Relaxed surfaces of MgIn2S4 (Fd-3m)

Miller indices refer to the conventional cell with roughly a = 10.8 Å. A slab's termination, or an adsorbate's site, needn't be the most stable one. Unless it was free, the lattice is the bulk crystal's, which may come from another functional.

A (311) slab (24 In, 12 Mg and 48 S atoms), relaxed in RPBE with the first 30 atoms held:
84
Lattice="13.4731 0 0 4.491 14.895 0 0 0 24.2905" pbc="T T F"
In 14.596 5.755 10.487
In 16.841 13.202 10.487
S 2.311 3.484 11.243
S 3.368 6.99 11.243
S 4.557 10.932 11.243
S 5.614 14.438 11.243
S 10.236 7.069 11.292
S 12.482 14.517 11.292
S 9.048 3.365 11.437
S 11.293 10.813 11.437
Mg 5.614 0.339 11.731
Mg 7.859 7.786 11.731
In 10.105 1.016 12.145
In 4.491 4.739 12.145
In 11.228 4.739 12.145
In 12.35 8.463 12.145
In 6.737 12.187 12.145
In 13.473 12.187 12.145
Mg 1.123 1.693 12.56
Mg 3.368 9.14 12.56
S 13.407 6.113 12.853
S 15.653 13.561 12.853
S 12.219 2.409 12.999
S 5.614 2.489 13.047
S 6.671 5.994 13.047
S 7.859 9.936 13.047
S 14.464 9.857 12.999
S 8.916 13.442 13.047
In 7.859 3.724 13.804
In 10.105 11.171 13.804
S 7.979 1.844 7.577
S 11.313 12.605 7.578
S 9.299 5.392 7.73
S 10.375 8.962 7.72
S 1.518 1.588 7.803
S 3.76 9.011 7.751
In 8.384 7.613 8.009
S 4.741 12.897 8.026
S 2.346 5.287 8.082
In 11.835 14.689 8.617
In 3.366 2.975 8.945
In 4.26 6.724 8.862
In 11.262 6.747 8.908
Mg 15.169 9.703 8.94
In 5.463 10.657 8.871
In 6.775 14.265 8.944
Mg 12.932 2.108 9.04
Mg 10.227 11.176 9.119
Mg 7.987 3.608 9.16
S 4.553 0.645 9.452
S 6.595 8.162 9.541
S 5.524 4.492 9.571
S 7.766 11.793 9.618
S 12.412 4.516 9.677
S 13.47 8.001 9.666
S 11.268 0.574 9.786
S 14.709 11.867 9.792
S 8.941 1.457 14.505
S 9.992 5.059 14.499
S 11.23 8.925 14.625
S 12.289 12.411 14.614
S 3.461 5.133 14.673
S 4.632 8.764 14.749
S 5.704 12.434 14.719
S 2.184 1.387 14.838
Mg 16.714 13.318 15.13
Mg 14.473 5.75 15.171
In 4.453 2.661 15.347
In 7.861 13.951 15.345
Mg 11.769 14.818 15.25
In 5.764 6.269 15.42
Mg 9.531 7.223 15.351
In 6.968 10.202 15.428
In 13.439 10.179 15.383
In 12.866 2.237 15.674
S 8.881 11.64 16.209
S 6.487 4.029 16.265
In 2.843 9.313 16.281
S 5.218 0.443 16.487
S 7.467 7.915 16.539
S 14.325 7.964 16.57
S 15.402 11.534 16.561
S 12.231 0.188 16.714
S 13.387 4.321 16.712

A (311) slab with H added as an adsorbate (1 H, 24 In, 12 Mg and 48 S atoms, net moment 1 μB), relaxed in RPBE with the first 55 atoms held:
85
Lattice="13.4731 0 0 4.491 14.895 0 0 0 24.2905" pbc="T T F"
S 7.979 1.844 6.327
S 11.313 12.605 6.328
S 9.299 5.392 6.48
S 3.76 9.011 6.501
S 10.375 8.962 6.47
S 1.518 1.588 6.553
S 2.346 5.287 6.832
In 8.384 7.613 6.759
S 4.741 12.897 6.776
In 11.835 14.689 7.367
In 4.26 6.724 7.612
In 5.463 10.657 7.621
In 3.366 2.975 7.695
In 11.262 6.747 7.658
Mg 15.169 9.703 7.69
In 6.775 14.265 7.694
Mg 12.932 2.108 7.79
Mg 7.987 3.608 7.91
Mg 10.227 11.176 7.869
S 4.553 0.645 8.202
S 5.524 4.492 8.321
S 6.595 8.162 8.291
S 12.412 4.516 8.427
S 13.47 8.001 8.416
S 7.766 11.793 8.368
S 11.268 0.574 8.536
S 14.709 11.867 8.542
In 14.596 5.755 9.237
In 16.841 13.202 9.237
S 2.311 3.484 9.993
S 3.368 6.99 9.993
S 10.236 7.069 10.042
S 4.557 10.932 9.993
S 5.614 14.438 9.993
S 12.482 14.517 10.042
S 9.048 3.365 10.187
S 11.293 10.813 10.187
Mg 5.614 0.339 10.481
Mg 7.859 7.786 10.481
In 10.105 1.016 10.895
In 4.491 4.739 10.895
In 11.228 4.739 10.895
In 12.35 8.463 10.895
In 6.737 12.187 10.895
In 13.473 12.187 10.895
Mg 1.123 1.693 11.31
Mg 3.368 9.14 11.31
S 13.407 6.113 11.603
S 15.653 13.561 11.603
S 12.219 2.409 11.749
S 14.464 9.857 11.749
S 5.614 2.489 11.797
S 6.671 5.994 11.797
S 7.859 9.936 11.797
S 8.916 13.442 11.797
In 10.112 11.165 12.662
In 7.981 3.671 12.791
S 8.95 1.347 13.327
S 10.083 5.035 13.3
S 3.444 5.118 13.418
S 11.273 8.922 13.378
S 12.301 12.384 13.388
S 5.668 12.474 13.464
S 2.099 1.398 13.589
S 4.541 8.799 13.588
Mg 16.69 13.123 13.834
Mg 11.66 14.743 13.926
Mg 14.495 5.887 13.98
In 4.465 2.727 14.071
In 5.729 6.393 14.111
Mg 9.574 7.241 14.079
In 6.837 10.096 14.131
In 7.844 13.873 14.096
In 13.144 2.399 14.241
In 13.646 10.117 14.16
H 10.872 0.667 14.891
S 6.486 4.098 15.007
S 8.764 11.584 14.975
S 5.131 0.469 15.198
S 12.126 0.314 15.305
S 7.521 7.881 15.281
S 15.426 11.553 15.331
S 14.358 8.01 15.386
S 13.45 4.369 15.514
In 3.076 9.28 15.781

A (311) slab with H added as an adsorbate (1 H, 24 In, 12 Mg and 48 S atoms, net moment 1 μB), relaxed in RPBE with the first 55 atoms held:
85
Lattice="13.4731 0 0 4.491 14.895 0 0 0 24.2905" pbc="T T F"
S 7.979 1.844 6.327
S 11.313 12.605 6.328
S 9.299 5.392 6.48
S 3.76 9.011 6.501
S 10.375 8.962 6.47
S 1.518 1.588 6.553
S 2.346 5.287 6.832
In 8.384 7.613 6.759
S 4.741 12.897 6.776
In 11.835 14.689 7.367
In 4.26 6.724 7.612
In 5.463 10.657 7.621
In 3.366 2.975 7.695
In 11.262 6.747 7.658
Mg 15.169 9.703 7.69
In 6.775 14.265 7.694
Mg 12.932 2.108 7.79
Mg 7.987 3.608 7.91
Mg 10.227 11.176 7.869
S 4.553 0.645 8.202
S 5.524 4.492 8.321
S 6.595 8.162 8.291
S 12.412 4.516 8.427
S 13.47 8.001 8.416
S 7.766 11.793 8.368
S 11.268 0.574 8.536
S 14.709 11.867 8.542
In 14.596 5.755 9.237
In 16.841 13.202 9.237
S 2.311 3.484 9.993
S 3.368 6.99 9.993
S 10.236 7.069 10.042
S 4.557 10.932 9.993
S 5.614 14.438 9.993
S 12.482 14.517 10.042
S 9.048 3.365 10.187
S 11.293 10.813 10.187
Mg 5.614 0.339 10.481
Mg 7.859 7.786 10.481
In 10.105 1.016 10.895
In 4.491 4.739 10.895
In 11.228 4.739 10.895
In 12.35 8.463 10.895
In 6.737 12.187 10.895
In 13.473 12.187 10.895
Mg 1.123 1.693 11.31
Mg 3.368 9.14 11.31
S 13.407 6.113 11.603
S 15.653 13.561 11.603
S 12.219 2.409 11.749
S 14.464 9.857 11.749
S 5.614 2.489 11.797
S 6.671 5.994 11.797
S 7.859 9.936 11.797
S 8.916 13.442 11.797
In 10.104 11.189 12.691
In 7.97 3.666 12.811
S 8.97 1.367 13.314
S 10.078 5.06 13.299
S 3.439 5.106 13.421
S 11.272 8.933 13.379
S 12.31 12.39 13.384
S 5.66 12.466 13.43
S 2.114 1.397 13.597
S 4.51 8.797 13.589
Mg 14.507 5.865 13.941
Mg 16.669 13.191 13.898
Mg 11.719 14.745 13.994
In 4.465 2.699 14.075
In 5.719 6.408 14.111
Mg 9.558 7.268 14.083
In 6.816 10.122 14.125
In 7.823 13.907 14.09
In 13.641 10.102 14.158
In 12.995 2.201 14.317
S 6.476 4.108 15.005
S 8.755 11.606 14.974
S 5.159 0.461 15.205
S 7.505 7.904 15.274
S 14.395 7.974 15.347
S 15.44 11.477 15.328
S 12.084 0.234 15.378
S 13.296 4.336 15.389
In 3.057 9.248 15.74
H 4.097 8.948 17.089

A (311) slab (24 In, 12 Mg and 48 S atoms), relaxed in RPBE with the first 55 atoms held:
84
Lattice="13.4731 0 0 4.491 14.895 0 0 0 24.2905" pbc="T T F"
S 7.979 1.844 6.327
S 11.313 12.605 6.328
S 9.299 5.392 6.48
S 3.76 9.011 6.501
S 10.375 8.962 6.47
S 1.518 1.588 6.553
S 2.346 5.287 6.832
In 8.384 7.613 6.759
S 4.741 12.897 6.776
In 11.835 14.689 7.367
In 4.26 6.724 7.612
In 5.463 10.657 7.621
In 3.366 2.975 7.695
In 11.262 6.747 7.658
Mg 15.169 9.703 7.69
In 6.775 14.265 7.694
Mg 12.932 2.108 7.79
Mg 7.987 3.608 7.91
Mg 10.227 11.176 7.869
S 4.553 0.645 8.202
S 5.524 4.492 8.321
S 6.595 8.162 8.291
S 12.412 4.516 8.427
S 13.47 8.001 8.416
S 7.766 11.793 8.368
S 11.268 0.574 8.536
S 14.709 11.867 8.542
In 14.596 5.755 9.237
In 16.841 13.202 9.237
S 2.311 3.484 9.993
S 3.368 6.99 9.993
S 10.236 7.069 10.042
S 4.557 10.932 9.993
S 5.614 14.438 9.993
S 12.482 14.517 10.042
S 9.048 3.365 10.187
S 11.293 10.813 10.187
Mg 5.614 0.339 10.481
Mg 7.859 7.786 10.481
In 10.105 1.016 10.895
In 4.491 4.739 10.895
In 11.228 4.739 10.895
In 12.35 8.463 10.895
In 6.737 12.187 10.895
In 13.473 12.187 10.895
Mg 1.123 1.693 11.31
Mg 3.368 9.14 11.31
S 13.407 6.113 11.603
S 15.653 13.561 11.603
S 12.219 2.409 11.749
S 14.464 9.857 11.749
S 5.614 2.489 11.797
S 6.671 5.994 11.797
S 7.859 9.936 11.797
S 8.916 13.442 11.797
In 10.088 11.22 12.627
In 7.997 3.619 12.761
S 9 1.358 13.319
S 10.053 5.061 13.294
S 11.217 8.94 13.382
S 12.293 12.412 13.383
S 3.478 5.12 13.45
S 4.625 8.761 13.504
S 5.692 12.432 13.46
S 2.172 1.387 13.582
Mg 14.479 5.738 13.925
Mg 16.705 13.311 13.883
Mg 11.735 14.794 14.021
In 4.459 2.656 14.074
In 5.795 6.258 14.146
Mg 9.526 7.233 14.105
In 13.436 10.163 14.132
In 7.831 13.954 14.091
In 6.947 10.191 14.165
In 12.906 2.216 14.427
S 6.522 4.012 15.027
In 2.839 9.308 15.038
S 8.845 11.647 14.985
S 5.19 0.447 15.245
S 7.465 7.911 15.296
S 14.324 7.952 15.324
S 15.389 11.527 15.315
S 12.253 0.174 15.473
S 13.41 4.304 15.47
